Relaxed point defects in Rb3SbTe4 (R3c)

Each is one defect in a periodic cell, named by the atoms that it adds and removes. Nearby atoms may have rearranged, and its site needn't be the most stable one. Unless it was free, the lattice is the bulk crystal's, which may come from another functional.

One interstitial H atom (HRb18Sb6Te24, charge +1), loosely relaxed in r2SCAN+rVV10:
49
Lattice="6.2652 -10.8517 0 -6.2652 -10.8517 0 0 0 -14.6758" pbc="T T T"
Sb 6.261 -10.851 -14.49
Te -0.212 -19.122 -13.57
Te -3.915 -11.939 -13.572
Te 4.134 -12.317 -13.54
Te -0.003 -7.204 -12.526
Rb -3.184 -8.646 -12.38
Rb 2.845 -9.259 -12.3
Rb 0.38 -3.725 -12.293
Sb -0.009 -14.49 -12.213
Te 2.094 -15.991 -11.273
Te -2.365 -15.588 -11.305
Te 0.234 -11.902 -11.308
Te -6.149 -10.766 -9.914
Rb 3.311 -13.009 -9.83
H -4.726 -9.875 -9.802
Sb -0.055 -7.242 -9.796
Rb -0.422 -18.018 -9.695
Rb -2.889 -12.442 -9.734
Te -2.215 -8.719 -8.861
Te 2.251 -8.392 -8.828
Te -0.243 -4.666 -8.844
Te -0.018 -14.473 -7.559
Rb 2.916 -16.55 -7.338
Rb 0.234 -10.897 -7.34
Rb 2.952 -5.167 -7.319
Sb -6.201 -10.828 -7.042
Te 3.95 -11.989 -6.425
Te 0.196 -19.073 -6.28
Te -4.048 -12.31 -6.281
Te 0.027 -7.206 -5.098
Rb 3.226 -8.792 -4.854
Rb -0.322 -3.662 -4.85
Sb -0.008 -14.475 -4.812
Rb -2.907 -9.247 -4.85
Te -2.158 -15.928 -3.911
Te 2.333 -15.605 -3.913
Te -0.188 -11.879 -3.921
Te 6.246 -10.841 -2.552
Rb -3.315 -12.91 -2.352
Sb 0.013 -7.23 -2.355
Rb 0.304 -18.111 -2.333
Rb 2.979 -12.398 -2.32
Te 2.131 -8.727 -1.439
Te -2.341 -8.327 -1.449
Te 0.228 -4.641 -1.45
Te 0.003 -14.475 -0.274
Rb -2.894 -16.564 -0.045
Rb 3.272 -15.927 -0.011
Rb -0.358 -10.923 -0.034

One interstitial H atom (HRb18Sb6Te24, charge -1), loosely relaxed in r2SCAN+rVV10:
49
Lattice="6.2652 -10.8517 0 -6.2652 -10.8517 0 0 0 -14.6758" pbc="T T T"
Rb 3.255 -5.658 -14.647
Rb -2.946 -5.147 -14.638
Sb -6.246 -10.825 -14.537
Te -3.889 -11.963 -13.663
Te -0.132 -19.092 -13.607
Te 4.125 -12.278 -13.63
Te 0.132 -7.08 -12.496
Rb 2.938 -9.241 -12.168
Rb -3.077 -8.716 -12.213
Rb 0.321 -3.606 -12.166
Sb -0.001 -14.517 -12.136
Te 2.187 -15.937 -11.237
Te -2.292 -15.713 -11.209
Te 0.119 -11.91 -11.243
Te 6.094 -10.937 -9.896
Rb -0.189 -18.222 -9.691
Rb -3.144 -12.502 -9.721
Sb -0.014 -7.149 -9.691
Rb 3.209 -12.963 -9.633
Te 2.443 -8.202 -8.814
Te -0.146 -4.479 -8.804
Te -2.601 -9.013 -8.644
H -3.872 -9.949 -8.102
Te 0.04 -14.431 -7.573
Rb -3.248 -15.898 -7.354
Rb 0.333 -10.773 -7.434
Rb -3.292 -5.76 -7.371
Sb 6.146 -10.906 -7.152
Te 0.125 -19.169 -6.214
Te -4.267 -12.408 -6.204
Te 3.786 -11.962 -6.197
Te -0.091 -7.28 -5.174
Rb 3.145 -8.664 -4.985
Rb -0.476 -3.773 -5.02
Rb -2.977 -9.38 -4.907
Sb 0.015 -14.454 -4.836
Te -2.142 -15.888 -3.908
Te 2.318 -15.634 -3.902
Te -0.163 -11.857 -3.947
Te -0.015 -21.664 -2.595
Rb -3.344 -12.871 -2.467
Rb 0.261 -18.121 -2.39
Rb 3.028 -12.393 -2.401
Sb -0.033 -7.249 -2.431
Te 0.172 -4.627 -1.603
Te 2.146 -8.681 -1.532
Te -2.353 -8.388 -1.476
Te 0.01 -14.502 -0.207
Rb -0.269 -10.902 -0.001

One interstitial H atom (HRb18Sb6Te24, atomic moments summing to 0.6 μB), relaxed in r2SCAN+rVV10:
49
Lattice="6.2652 -10.8517 0 -6.2652 -10.8517 0 0 0 -14.6758" pbc="T T T"
Rb 3.275 -15.948 -14.669
Sb -6.258 -10.837 -14.565
Te -0.202 -19.087 -13.685
Te -3.896 -11.949 -13.678
Te 4.151 -12.3 -13.576
Te -0.028 -7.2 -12.496
Rb 2.887 -9.232 -12.292
Rb -3.237 -8.691 -12.299
Rb 0.397 -3.686 -12.27
Sb 0.005 -14.481 -12.172
Te -2.339 -15.62 -11.274
Te 0.208 -11.892 -11.261
Te 2.127 -15.947 -11.217
Te -6.222 -10.836 -10.216
Rb 3.333 -12.915 -9.759
H -4.859 -9.934 -9.823
Sb -0.034 -7.225 -9.757
Rb -0.367 -18.087 -9.661
Rb -2.952 -12.452 -9.684
Te -2.183 -8.696 -8.825
Te 2.291 -8.38 -8.824
Te -0.209 -4.633 -8.832
Te -0.022 -14.485 -7.531
Rb 2.92 -16.539 -7.287
Rb 0.292 -10.922 -7.307
Rb 2.959 -5.155 -7.257
Sb -6.256 -10.861 -7.099
Te 3.852 -11.991 -6.29
Te 0.236 -19.052 -6.24
Te -4.073 -12.39 -6.234
Te 0.02 -7.212 -5.11
Rb -2.888 -9.321 -4.891
Rb 3.265 -8.74 -4.873
Rb -0.378 -3.661 -4.875
Sb -0.006 -14.474 -4.783
Te 2.336 -15.591 -3.864
Te -0.177 -11.878 -3.88
Te -2.145 -15.931 -3.847
Te 6.233 -10.855 -2.624
Rb -3.348 -12.894 -2.458
Rb 0.336 -18.154 -2.446
Rb 3.001 -12.372 -2.368
Sb 0.007 -7.222 -2.371
Te -2.336 -8.336 -1.457
Te 0.214 -4.631 -1.468
Te 2.134 -8.705 -1.45
Te 0.025 -14.467 -0.233
Rb -2.892 -16.532 -0.06
Rb -0.348 -10.919 -0.024
